Computed properties of SrZrF6 (Fm-3m)

This crystal was derived from SrTiF6 (Fm-3m; itself a constructed crystal) by replacing Ti by Zr.

Structure relaxed by r2SCAN in our DFT code. Relaxed separately: the hybrid HSE06 (our DFT code), PBEsol (our DFT code) and the machine-learned potential PET-OMat-S.

Computing times, on virtual CPUs of a shared AMD EPYC server
Method | k-points | One run
r2SCAN (our DFT code) | 8×8×8 | 27 s on 1 CPU
PBEsol (our DFT code) | 8×8×8 | 19 s on 1 CPU
SCAN (GPAW) | 8×8×8 | not given
HSE06 (our DFT code) | 8×8×8 | 27 s on 8 CPUs
HSE06 (VASP) | 8×8×8 | not given
HSE06+BSE (VASP) | 4×4×4 | not given
PET-OMat-S | n/a | under 1 s on 1 CPU
One run is the wall time to compute the 8-atom cell from scratch, at fixed geometry with those k-points, plus any analysis of its bands, orbitals and charges, which differs between methods. HSE06 (VASP) takes its exact exchange from every second k-point along each axis. The time of a method with +BSE in its name includes its semilocal bands and screening, but not the run whose gap it borrows.

data_SrZrF6
_symmetry_space_group_name_H-M 'Fm-3m'
_symmetry_Int_Tables_number 225
_cell_length_a 8.864
_cell_length_b 8.864
_cell_length_c 8.864
_cell_angle_alpha 90
_cell_angle_beta 90
_cell_angle_gamma 90
loop_
_atom_site_label
_atom_site_fract_x
_atom_site_fract_y
_atom_site_fract_z
F1 0 0 0.2726
Zr1 0 0 0.5
Sr1 0 0 0

Sr has 6 F at 2.42 Å; Zr has 6 F at 2.02 Å.

At 0 K, r2SCAN finds no imaginary vibration at the zone centre, though local-orbital LDA in the program SIESTA finds it unstable, with imaginary vibration at the zone centre (down to 35i cm⁻¹).

Property | r2SCAN | HSE06 | PBEsol | PET-OMat-S
Band gap (eV) | 7.80 | 9.34 | 7.12 | n/a
Formation energy (eV/atom) | −4.108 | −4.032 | −3.845 | n/a
Volume per atom (Å³) | 21.76 | 21.79 | 21.50 | 22.25
Bulk modulus (GPa) | n/a | 50 | 51 | 48
Harmonic-mean electron mass (m_e) | n/a | 0.676 | n/a | n/a
Shear modulus (GPa) | n/a | 19 | 19 | 18
Highest TO phonon at Γ (cm⁻¹) | 617 | 618 | 611 | 601

In r2SCAN the gap is direct; the valence edge is mainly F p; the conduction edge is mainly Zr d. Excitons were added by the Bethe-Salpeter equation (HSE06+BSE, in VASP), on PBEsol bands moved rigidly to the gap of HSE06. In tests, such excitons' binding energies lay up to 35% above those of published calculations. The ions are held still. In a polar crystal their screening weakens the real binding, at times severalfold if it is well under 1 eV. The equation's k-mesh and limited bands can put its refractive index 5% off, or 10% near the absorption edge. HSE06's gap is often 1 to 3 eV too narrow in a wide-gap crystal, and about 1 eV in a thin film, which puts the excitons too low by as much, and an index up to 15% too high. In HSE06+BSE, the lowest direct exciton's binding energy is 3.90 eV, the lowest bright exciton's energy is 6.11 eV and the mean refractive index at 589 nm is 1.44. The binding energy counts from the smallest direct gap, and that exciton is dark or weak.